Relaxed structures: amorphous Al38Hf36La26 oxynitride with 20% N

A learned potential made each cell by melting and quenching, and DFT then relaxed it at 0 K.

A cell of the glass, with its volume free (Al15Hf14La11N12O49), relaxed in r2SCAN+rVV10:
101
Lattice="11.1823 0 0 0 11.1823 0 0 0 11.1823" pbc="T T T"
La 7.193 7.445 0.042
Al 1.207 3.405 0.091
O 0.687 0.043 0.343
O 9.304 5.543 0.441
Al 2.313 0.466 0.723
O 6.418 0.043 0.77
Hf 4.045 3.074 0.933
N 9.185 0.052 1.006
Hf 7.665 4.087 0.955
N 4.044 5.054 1.085
O 1.974 2.152 1.175
N 0.804 4.767 1.192
O 2.778 9.944 1.191
Hf 5.054 9.905 1.485
Hf 2.323 6.007 1.722
Al 10.296 4.96 1.785
La 10.74 1.59 1.885
N 5.993 3.244 1.92
O 6.955 5.79 2.013
O 6.633 8.807 1.963
O 9.31 3.503 2.121
O 1.112 7.52 2.537
La 7.726 10.979 2.834
O 4.869 0.416 2.874
Hf 5.201 5.129 2.869
O 3.6 3.193 3.075
Hf 2.113 9.257 3.11
O 10.229 5.797 3.303
N 4.11 9.198 3.431
O 3.488 6.159 3.568
Hf 5.557 2.243 3.679
La 8.258 7.054 3.755
N 1.946 11.08 3.859
O 10.828 1.616 4.216
O 7.347 1.66 4.324
O 8.191 9.374 4.262
Al 3.901 10.908 4.329
O 5.918 6.53 4.452
Hf 0.565 6.725 4.455
Hf 2.914 3.86 4.947
N 5.278 3.952 4.862
Hf 4.309 7.774 4.906
O 2.093 8.15 4.891
N 1.124 4.853 4.984
O 10.137 7.686 5.035
Al 1.032 0.931 5.093
La 10.085 3.631 5.191
O 4.84 1.033 5.332
O 8.152 5.014 5.302
Al 6.448 5.145 5.556
O 5.709 9.041 5.789
Al 7.43 9.27 5.794
N 2.244 2.143 5.854
O 3.336 10.475 6.164
O 8.046 7.755 6.439
Al 3.525 1.02 6.508
O 0.408 0.252 6.716
La 6.827 1.724 6.74
O 3.112 4.847 6.775
O 0.453 6.849 6.768
Al 9.882 7.506 6.816
O 7.752 10.642 6.814
O 3.849 7.506 6.929
O 9.101 1.906 7.129
Al 1.229 5.256 7.091
O 6.083 5.87 7.13
La 1.558 9.093 7.095
N 11.162 3.894 7.417
O 10.285 9.115 7.447
Hf 9.648 11.059 7.442
Al 4.305 5.92 7.5
Al 7.464 6.823 7.813
O 3.905 1.422 8.143
La 5.245 9.475 8.146
O 6.846 3.512 8.165
O 9.161 6.338 8.195
La 1.301 2.341 8.274
O 1.666 5.691 8.816
O 3.083 9.435 8.821
La 9.223 3.753 8.851
O 6.699 7.872 8.957
O 6.229 0.442 9.184
O 4.5 5.38 9.164
Al 5.879 4.235 9.443
N 9.343 11.155 9.405
Al 4.765 1.326 9.664
Al 2.938 5.401 10.023
O 0.717 8.9 10.059
O 11.115 2.85 10.247
La 11.014 6.736 10.213
O 2.66 3.652 10.34
O 5.22 2.879 10.353
O 7.014 5.105 10.44
Hf 7.799 0.69 10.644
Hf 2.711 8.785 10.635
O 8.14 2.605 10.796
Hf 10.312 10.097 10.824
O 3.759 0.791 10.999
O 9.381 8.321 11.04
O 4.792 8.86 10.952
N 2.387 6.873 11.053

A cell of the glass, with its volume free (Al15Hf14La9N12O46), relaxed in r2SCAN+rVV10:
96
Lattice="10.8298 0 0 0 10.8298 0 0 0 10.8298" pbc="T T T"
N 3.327 6.399 0.124
O 6.503 1.507 0.237
Hf 2.104 4.768 0.53
O 4.633 9.319 0.474
O 7.327 9.853 0.717
O 0.559 3.035 0.849
La 8.146 3.63 0.776
Al 4.902 5.66 0.754
O 3.34 3.107 0.976
O 9.393 5.547 1.113
O 6.152 6.842 1.097
Al 10.582 9.697 1.204
Hf 5.479 0.026 1.338
O 0.241 7.961 1.342
La 2.947 8.381 1.574
Hf 2.116 1.392 1.789
O 1.209 10.369 2.005
N 3.937 0.827 2.347
O 1.286 5.159 2.366
Al 7.816 9.419 2.39
Al 0.319 3.64 2.494
O 4.407 5.338 2.493
O 9.441 10.036 2.491
O 6.905 4.665 2.578
La 5.056 3.062 2.697
O 7.463 2.241 2.94
O 7.918 7.765 2.913
Hf 6.335 6.561 3.095
N 6.395 10.3 3.215
O 4.748 7.866 3.272
O 1.41 2.521 3.383
La 9.929 6.384 3.368
N 9.654 3.937 3.459
Al 7.855 3.899 3.906
Hf 7.142 0.974 4.501
O 7.783 5.655 4.65
La 10.756 9.909 4.592
La 3.02 5.287 4.722
Hf 5.122 9.246 4.692
O 3.145 9.928 4.699
N 4.225 3.129 4.802
O 0.771 5.891 5.136
O 8.559 10.675 5.245
O 7 3.083 5.295
La 2.807 1.422 5.406
La 10.71 3.318 5.525
N 0.425 0.914 5.685
O 9.577 7.669 5.683
N 5.911 0.118 5.947
N 6.459 8.035 5.881
O 4.986 5.364 5.992
O 3.838 7.806 5.95
Al 5.444 3.615 6.104
Al 2.827 9.194 6.309
O 1.177 8.682 6.365
Hf 7.977 6.596 6.461
O 1.952 3.709 6.555
Hf 7.571 9.721 6.809
Hf 0.335 6.948 6.851
Al 5.122 6.918 6.871
O 9.626 5.224 7.125
O 9.339 2.293 7.235
Al 10.362 0.819 7.292
N 3.367 10.608 7.39
Hf 5.247 0.722 7.841
O 6.609 5.855 7.836
O 9.416 10.222 7.778
O 2.008 6.142 7.918
O 8.094 8.099 7.927
N 5.435 2.919 7.951
Al 9.443 3.762 8.212
Al 1.707 4.364 8.19
O 4.505 7.352 8.486
O 0.715 0.855 8.585
O 10.65 7.61 8.729
N 6.801 10.493 8.661
O 0.251 3.474 8.824
Al 6.453 4.384 8.815
Al 9.429 8.834 8.978
O 8.121 4.075 9.25
Al 2.921 7.109 9.247
Hf 2.396 10.65 9.19
O 2.808 3.847 9.43
O 4.178 0.845 9.677
O 2.283 8.738 9.737
La 6.339 8.043 9.917
Al 0.326 2.055 10.017
Hf 4.398 2.858 9.992
O 0.813 5.536 10.14
Hf 8.021 0.378 10.199
O 9.385 1.838 10.331
O 8.601 7.8 10.3
O 9.857 10 10.426
N 5.694 4.366 10.524
O 1.738 1.094 10.682
Hf 10.256 6.804 10.734

A cell of the glass, with its volume free (Al15Hf14La11N12O49), relaxed in r2SCAN+rVV10:
101
Lattice="11.0534 0 0 0 11.0534 0 0 0 11.0534" pbc="T T T"
N 2.009 8.146 0.136
O 4.594 8.549 0.081
N 10.4 8.802 0.078
La 6.397 3.41 0.412
O 4.108 2.545 0.48
O 9.683 6.04 0.555
N 5.038 5.379 0.713
La 8.715 0.731 1.131
N 7.531 7.68 1.188
Hf 0.875 9.715 1.329
O 10.049 2.707 1.44
O 6.406 10.436 1.371
Hf 3.256 4.216 1.567
Al 6.327 6.318 1.695
Hf 9.583 7.701 1.66
Hf 3.438 7.895 1.733
La 4.454 0.698 2.113
O 10.942 0.294 2.156
N 6.569 2.119 2.407
O 7.276 4.909 2.412
O 2.681 6.012 2.443
N 2.745 9.663 2.439
N 2.133 2.656 2.537
O 5.407 7.573 2.603
Hf 6.95 9.031 2.726
O 8.804 9.736 2.674
O 0.089 8.586 2.902
Hf 0.188 2.252 3.007
O 9.478 6.553 3.348
N 4.36 4.009 3.395
Al 8.823 4.951 3.387
O 10.383 4.098 3.696
Hf 6.278 3.486 3.855
Al 3.788 5.773 4.001
O 5.463 9.738 4.041
Hf 10.276 10.403 4.036
O 3.476 7.65 4.129
O 9.761 1.278 4.306
La 0.547 6.434 4.343
O 4.168 1.169 4.448
Hf 3.001 2.854 4.438
Al 2.374 9.305 4.373
O 1.088 10.612 4.547
O 5.463 5.995 4.579
Al 5.292 7.846 4.588
O 7.287 7.983 4.619
O 8.013 4.29 4.835
O 1.012 2.45 5.038
O 2.503 5.024 5.025
Al 4.815 10.751 5.348
O 1.412 8.124 5.581
Al 8.683 8.118 5.719
O 9.443 9.683 5.682
O 5.953 2.899 5.93
La 9.902 3.098 5.885
N 3.272 9.999 5.88
O 9.76 6.74 6.028
O 5.069 7.878 6.382
La 1.788 0.658 6.593
O 3.226 2.831 6.58
La 6.652 5.773 6.568
N 5.994 10.885 6.841
Al 6.521 1.575 6.939
O 0.444 4.82 6.884
Hf 2.488 4.747 7.037
O 4.527 5.092 6.969
Hf 2.719 8.405 7.108
O 8.002 8.218 7.344
O 8.155 2.032 7.5
Al 10.291 5.95 7.51
Al 4.856 3.422 7.567
Hf 6.118 8.89 7.799
O 10.977 0.538 7.903
O 8.997 4.77 7.906
O 2.578 6.518 7.963
La 8.894 10.675 8.065
O 5.441 1.885 8.352
O 6.361 4.182 8.476
O 4.237 9.427 8.482
Al 4.728 0.286 8.597
Al 7.97 3.498 8.591
N 1.555 9.137 8.619
O 3.014 0.831 8.737
O 3.491 3.858 8.836
O 6.173 7.033 8.804
O 10.639 6.85 8.972
N 7.129 9.654 9.524
O 0.779 2.393 9.646
La 4.279 6.158 9.633
Al 0.254 0.717 9.656
La 8.288 7.415 9.875
Al 0.575 8.081 9.874
Hf 2.731 2.494 10.023
Hf 2.917 9.729 10.061
O 9.66 0.479 10.16
O 8.382 3.211 10.243
O 4.715 11.042 10.419
O 1.501 0.031 10.83
La 10.604 4.145 10.814
Al 5.905 9.756 10.858
O 2.035 4.264 11.011

A cell of the glass, with its volume free (Al14Hf15La10N12O48), relaxed in r2SCAN+rVV10:
99
Lattice="11.1064 0 0 0 11.1064 0 0 0 11.1064" pbc="T T T"
Hf 9.075 6.292 0.027
La 5.709 7.567 0.121
O 1.037 2.193 0.164
O 8.238 8.227 0.246
O 10.991 5.173 0.27
Al 9.816 8.975 0.283
La 6.328 3.961 0.411
O 2.322 6.383 0.52
O 1.715 10.742 0.798
Hf 8.723 0.287 0.862
Hf 5.574 0.285 0.96
O 3.161 3.393 1.059
O 8.486 4.835 1.418
Al 3.18 5.095 1.427
O 4.873 5.544 1.521
Hf 2.472 1.58 1.623
La 10.453 3.209 1.622
O 6.022 2.115 1.699
O 10.111 9.83 1.814
Hf 0.627 6.456 1.862
Al 0.782 9.868 1.992
O 9.703 6.999 2.055
N 7.161 10.766 2.064
O 5.947 7.887 2.418
O 3.876 0.408 2.6
O 1.301 8.277 2.647
O 9.518 1.229 2.687
O 2.156 5.467 2.834
O 1.093 2.178 2.953
Al 8.859 5.471 3.125
La 8 8.726 3.105
O 10.695 5.068 3.215
La 7.207 1.595 3.56
O 1.179 10.589 3.58
La 5.323 6.187 3.83
O 8.155 3.927 3.872
O 7.701 6.525 4.088
Al 1.884 9.04 4.206
Hf 10.86 0.788 4.298
Al 3.977 11.037 4.34
O 3.569 9.336 4.557
O 3.603 3.736 4.697
O 5.399 0.899 4.801
La 1.366 4.141 4.764
O 7.242 9.784 5.162
N 10.019 10.401 5.496
N 0.267 2.216 5.569
Al 7.827 3.715 5.602
O 8.468 1.953 5.728
O 1.24 8.469 5.706
O 3.079 0.673 5.75
Hf 4.493 2.435 5.821
O 6.101 3.633 5.859
O 4.633 6.781 5.999
O 9.76 7.355 6.297
Al 10.719 8.854 6.281
Hf 8.189 11.042 6.367
La 7.212 7.766 6.632
N 8.829 4.415 6.898
Hf 10.188 2.757 7.034
O 0.322 4.752 7.05
Al 10.002 5.829 7.112
La 3.475 8.464 7.109
Al 2.907 0.892 7.515
O 6.665 0.933 7.742
N 3.593 2.604 7.683
O 6.746 5.904 7.802
La 4.72 4.999 7.867
O 5.542 8.651 7.997
N 7.962 9.703 7.976
O 10.866 9.133 8.093
N 9.606 0.95 8.154
O 4.043 10.76 8.242
Al 8.012 5.07 8.626
O 1.243 6.669 8.716
Al 9.548 10.205 8.664
Hf 6.052 10.388 8.82
O 10.992 3.016 8.938
N 1.788 0.73 8.969
N 9.626 5.92 9.038
Hf 7.912 1.689 9.185
Hf 0.372 4.905 9.323
Al 0.649 8.229 9.326
O 7.559 3.567 9.379
O 4.295 6.621 9.45
O 2.363 4.619 9.613
N 2.383 8.637 9.68
Hf 0.012 1.184 9.83
Hf 3.127 2.763 9.801
O 4.867 3.611 9.845
Al 2.645 6.728 9.922
Hf 2.935 10.476 10.133
O 7.238 5.934 10.424
N 9.966 10.495 10.421
N 7.012 0.452 10.51
O 4.936 9.853 10.687
O 10.967 7.788 10.909
O 3.794 1.149 11.037
O 9.264 1.983 10.998

A cell of the glass, with its volume free (Al16Hf14La10N12O49), relaxed in r2SCAN+rVV10:
101
Lattice="10.9693 0 0 0 10.9693 0 0 0 10.9693" pbc="T T T"
Al 9.896 8.305 0.134
O 4.853 3.113 0.315
Hf 9.405 4.642 0.252
O 0.349 0.911 0.436
La 6.706 8.282 0.466
O 5.015 6.607 0.827
Hf 1.884 10.559 0.76
Hf 6.803 3.028 0.913
O 0.202 9.322 1.076
O 9.03 2.904 1.285
N 0.326 5.136 1.28
La 2.36 7.061 1.302
La 9.05 0.339 1.36
O 3.039 1.016 1.734
Hf 3.313 3.088 1.665
O 9.384 7.683 1.715
N 7.281 9.75 2.24
O 3.487 4.987 2.298
O 9.056 5.198 2.311
O 6.807 1.664 2.603
Al 10.368 6.426 2.712
O 6.946 7.063 2.745
Hf 10.597 3.662 2.828
O 6.572 4.32 2.799
Hf 5.134 6.057 2.829
O 2.097 9.881 2.843
Al 0.362 9.145 2.896
O 1.509 3.065 2.995
Al 8.426 8.49 2.992
N 0.841 7.426 3.155
Al 6.378 10.952 3.216
O 3.877 7.565 3.252
Al 3.441 0.783 3.436
O 4.036 2.516 3.498
Al 7.82 5.682 3.485
N 9.748 9.828 3.522
O 9.549 2.194 3.846
Al 3.503 9.165 3.899
N 4.722 10.573 3.896
O 10.771 5.088 4.227
O 9.005 7.122 4.172
Hf 7.326 2.768 4.38
Al 2.55 2.925 4.445
O 7.382 0.499 4.776
O 8.172 4.598 4.812
O 2.378 1.194 4.868
O 5.753 5.928 4.992
Al 8.888 10.448 4.982
La 1.77 6.651 5.077
Al 10.032 1.922 5.542
N 2.729 8.854 5.519
N 2.893 4.286 5.557
O 5.864 2.807 5.778
Al 9.451 7.803 5.794
O 10.095 0.279 6.027
O 8.334 9.127 6.029
O 0.224 3.095 6.06
O 8.597 2.682 6.176
Hf 9.731 4.666 6.203
O 5.606 8.902 6.282
La 5.531 0.257 6.385
Hf 4.795 4.538 6.396
O 0.028 8.267 6.464
La 1.503 10.687 6.535
Hf 6.367 7.117 6.662
O 8.618 6.555 6.79
Al 3.962 8.441 6.756
O 0.589 5.535 7.052
N 4.321 6.701 7.236
Hf 1.829 3.915 7.261
O 6.446 5.042 7.668
O 3.489 9.634 7.983
O 7.186 0.059 8.11
N 1.863 2.054 8.141
O 9.186 4.395 8.081
N 3.79 4.006 8.179
La 9.295 9.946 8.317
La 7.629 2.627 8.37
La 1.427 7.696 8.589
O 5.162 1.383 8.66
O 6.751 7.416 8.729
O 0.542 10.621 8.665
Hf 8.052 5.866 8.846
O 9.468 1.363 8.946
Hf 3.512 2.31 9.36
Hf 0.354 1.545 9.497
La 4.698 5.725 9.528
O 10.573 8.124 9.502
Al 6.256 0.31 9.598
Al 3.713 9.878 9.713
O 10.813 3.708 9.986
O 2.142 5.843 10.009
O 2.968 0.464 10.162
O 5.412 9.899 10.196
N 7.428 4.348 10.335
O 8.958 6.545 10.505
O 7.091 1.363 10.735
Al 1.202 4.538 10.739
N 2.639 8.823 10.71
O 8.669 9.561 10.668
O 2.262 3.142 10.867

A cell of the glass, with its volume free (Al15Hf14La11N12O49), relaxed in r2SCAN+rVV10:
101
Lattice="11.0852 0 0 0 11.0852 0 0 0 11.0852" pbc="T T T"
O 10.853 3.24 0
O 2.395 0.413 0.131
O 4.358 4.85 0.086
Hf 9.696 0.664 0.316
O 1.296 6.952 0.302
N 9.435 7.771 0.355
N 8.248 2.027 0.531
La 3.263 2.566 0.741
O 8.946 4.936 0.708
O 5.573 2.206 0.832
O 0.155 9.631 0.804
La 6.515 4.331 1.02
O 6.094 10.081 1.014
Hf 7.916 8.99 1.093
Al 1.286 10.899 1.328
O 0.074 1.103 1.685
La 3.243 6.414 1.734
Hf 11.006 7.52 1.66
O 8.802 10.674 1.881
O 2.214 4.043 2.201
La 10.798 3.693 2.31
La 6.894 1.005 2.481
O 10.939 5.875 2.776
O 1.583 7.774 2.825
O 7.505 8.071 2.752
O 4.067 8.318 2.794
O 5.252 5.438 2.852
O 1.747 10.528 2.94
O 4.185 1.941 3.331
O 7.488 3.973 3.277
O 10.174 8.314 3.507
Al 2.621 9.104 3.464
O 8.946 1.836 3.754
La 10.363 11.022 3.788
Al 6.578 5.319 4.016
La 3.531 4.125 4.215
Al 8.571 8.005 4.311
La 5.686 8.501 4.315
Hf 0.485 6.996 4.592
O 8.068 9.766 4.684
O 3.819 10.1 4.688
O 1.986 5.727 4.811
N 7.309 6.731 4.912
N 6.432 1.248 4.971
O 0.641 2.849 5.023
Hf 7.686 2.863 5.018
Hf 4.329 0.972 5.083
O 1.825 8.628 5.061
O 10.142 5.579 5.312
O 6.16 4.336 5.482
O 4.652 6.624 5.578
Al 10.673 3.986 5.868
O 9.347 8.097 6.047
Al 2.609 9.829 5.998
N 3.415 2.629 6.096
O 2.02 0.331 6.185
Al 1.664 2.045 6.23
O 10.226 10.998 6.156
Al 8.891 9.814 6.253
O 9.193 3.1 6.359
Hf 6.372 6.275 6.643
O 0.618 7.256 6.732
Al 6.706 0.741 6.79
La 2.798 6.654 6.904
N 4.969 0.267 7.077
O 0.324 4.648 7.313
Hf 9.999 6.488 7.295
N 6.188 8.26 7.369
O 3.269 9.151 7.474
O 8.083 5.421 7.554
N 8.026 10.768 7.64
N 6.785 2.429 7.661
Hf 4.755 2.81 7.667
Al 4.952 9.64 7.718
O 0.803 2.01 7.822
Hf 9.926 1.038 7.92
Al 8.079 3.687 8.119
O 4.609 4.774 8.121
N 9.187 7.917 8.754
Hf 7.484 9.031 8.794
La 2.18 0.131 8.965
N 9.446 2.742 8.974
Hf 0.343 3.743 9.128
O 2.858 6.464 9.204
O 10.305 5.541 9.339
O 4.267 1.944 9.372
O 1.312 8.947 9.383
N 10.726 0.075 9.5
O 5.452 9.926 9.45
Al 3.601 4.947 9.597
O 2.262 3.784 9.715
O 7.578 4.366 9.84
La 6.43 1.1 10.009
Hf 10.483 9.118 9.972
Hf 8.702 6.294 10.212
Al 2.29 7.754 10.191
O 8.45 10.205 10.416
O 6.779 7.9 10.633
Al 9.043 3.434 10.698
Al 5.284 8.978 10.952
O 3.73 8.259 11.061
